Relaxed structures: SrY2Sn9

One point defect at a time was put into SrY2Sn9: Sn vacancy (site 3 of 4); Sn vacancy (site 4 of 4). The perfect cell has 24 atoms. Its lattice was held, and the atoms relaxed.

SrY2Sn9 (P4/mmm), relaxed in r2SCAN:
{"group": "P4/mmm", "cell": {"a": 4.798, "c": 13.941}, "sites": [["Sn", "1c", 0.5, 0.5, 0], ["Sn", "2e", 0, 0.5, 0.5], ["Sn", "2h", 0.5, 0.5, 0.3379], ["Sn", "4i", 0, 0.5, 0.1744], ["Sr", "1a", 0, 0, 0], ["Y", "2g", 0, 0, 0.3395]]}

SrY2Sn9 (P4/mmm), relaxed in PBEsol:
{"group": "P4/mmm", "cell": {"a": 4.758, "c": 13.696}, "sites": [["Sn", "1c", 0.5, 0.5, 0], ["Sn", "2e", 0, 0.5, 0.5], ["Sn", "2h", 0.5, 0.5, 0.3374], ["Sn", "4i", 0, 0.5, 0.1738], ["Sr", "1a", 0, 0, 0], ["Y", "2g", 0, 0, 0.3395]]}

A neutral Sn vacancy (site 3 of 4) in SrY2Sn9 (P4/mmm), 24-atom cell, relaxed in r2SCAN:
{"group": "I4mm", "cell": {"a": 6.785, "c": 27.883}, "sites": [["Sn", "2a", 0, 0, 0.0057], ["Sn", "2a", 0, 0, 0.3326], ["Sn", "2a", 0, 0, 0.5121], ["Sn", "2a", 0, 0, 0.6697], ["Sn", "2a", 0, 0, 0.8292], ["Sn", "8c", 0.2408, 0.2408, 0.2464], ["Sn", "8c", 0.2433, 0.2433, 0.089], ["Sn", "8c", 0.2484, 0.2484, 0.9119], ["Sr", "4b", 0, 0.5, 0.4992], ["Y", "4b", 0, 0.5, 0.1686], ["Y", "4b", 0, 0.5, 0.3288]]}

A neutral Sn vacancy (site 3 of 4) in SrY2Sn9 (P4/mmm), 24-atom cell, relaxed in PBEsol:
{"group": "I4mm", "cell": {"a": 6.729, "c": 27.391}, "sites": [["Sn", "2a", 0, 0, 0.0019], ["Sn", "2a", 0, 0, 0.3318], ["Sn", "2a", 0, 0, 0.5056], ["Sn", "2a", 0, 0, 0.6679], ["Sn", "2a", 0, 0, 0.8285], ["Sn", "8c", 0.242, 0.242, 0.2469], ["Sn", "8c", 0.2434, 0.2434, 0.0892], ["Sn", "8c", 0.249, 0.249, 0.9133], ["Sr", "4b", 0, 0.5, 0.0005], ["Y", "4b", 0, 0.5, 0.1689], ["Y", "4b", 0, 0.5, 0.33]]}

A neutral Sn vacancy (site 4 of 4) in SrY2Sn9 (P4/mmm), 24-atom cell, relaxed in r2SCAN:
23
Lattice="-4.7978 4.7978 0 -4.7978 -4.7978 0 4.7978 0 13.9414" pbc="T T T"
Sr -4.798 -0.044 0.158
Sr 0 0.044 0.158
Sn -7.197 0 2.542
Sn -2.399 0 2.542
Sn -4.798 2.399 2.509
Sn -2.514 -2.399 4.486
Sn -2.284 2.399 4.486
Y 0 -0.075 4.815
Y -4.798 0.075 4.815
Sn -4.798 -2.399 6.925
Sn 0 -2.399 7.015
Sn -2.399 0 7.01
Sn 2.399 0 7.01
Sn -2.361 -2.399 9.161
Y -4.798 -0.057 9.24
Y 0 0.057 9.24
Sn -2.437 2.399 9.161
Sn 0 -2.399 11.523
Sn -2.399 0 11.553
Sn 2.399 0 11.553
Sn 0 2.399 11.592
Sn -2.423 -2.399 13.693
Sn -2.375 2.399 13.693

A neutral Sn vacancy (site 4 of 4) in SrY2Sn9 (P4/mmm), 24-atom cell, relaxed in PBEsol:
23
Lattice="-4.7579 4.7579 0 -4.7579 -4.7579 0 4.7579 0 13.6956" pbc="T T T"
Sn -7.082 2.379 0.003
Sn -2.434 2.379 0.003
Sr -4.758 -4.687 0.09
Sr -4.758 -0.071 0.09
Sn -7.137 0 2.414
Sn -2.379 0 2.414
Sn -4.758 2.379 2.379
Sn -2.488 -2.379 4.456
Sn -2.27 2.379 4.456
Y 0 -0.072 4.659
Y -4.758 0.072 4.659
Sn -4.758 -2.379 6.788
Sn -7.137 0 6.837
Sn -2.379 0 6.837
Sn -4.758 2.379 6.836
Sn -2.369 -2.379 9.06
Y -4.758 -0.019 9.05
Y 0 0.019 9.05
Sn -2.389 2.379 9.06
Sn 0 -2.379 11.339
Sn -2.379 0 11.349
Sn 2.379 0 11.349
Sn 0 2.379 11.402
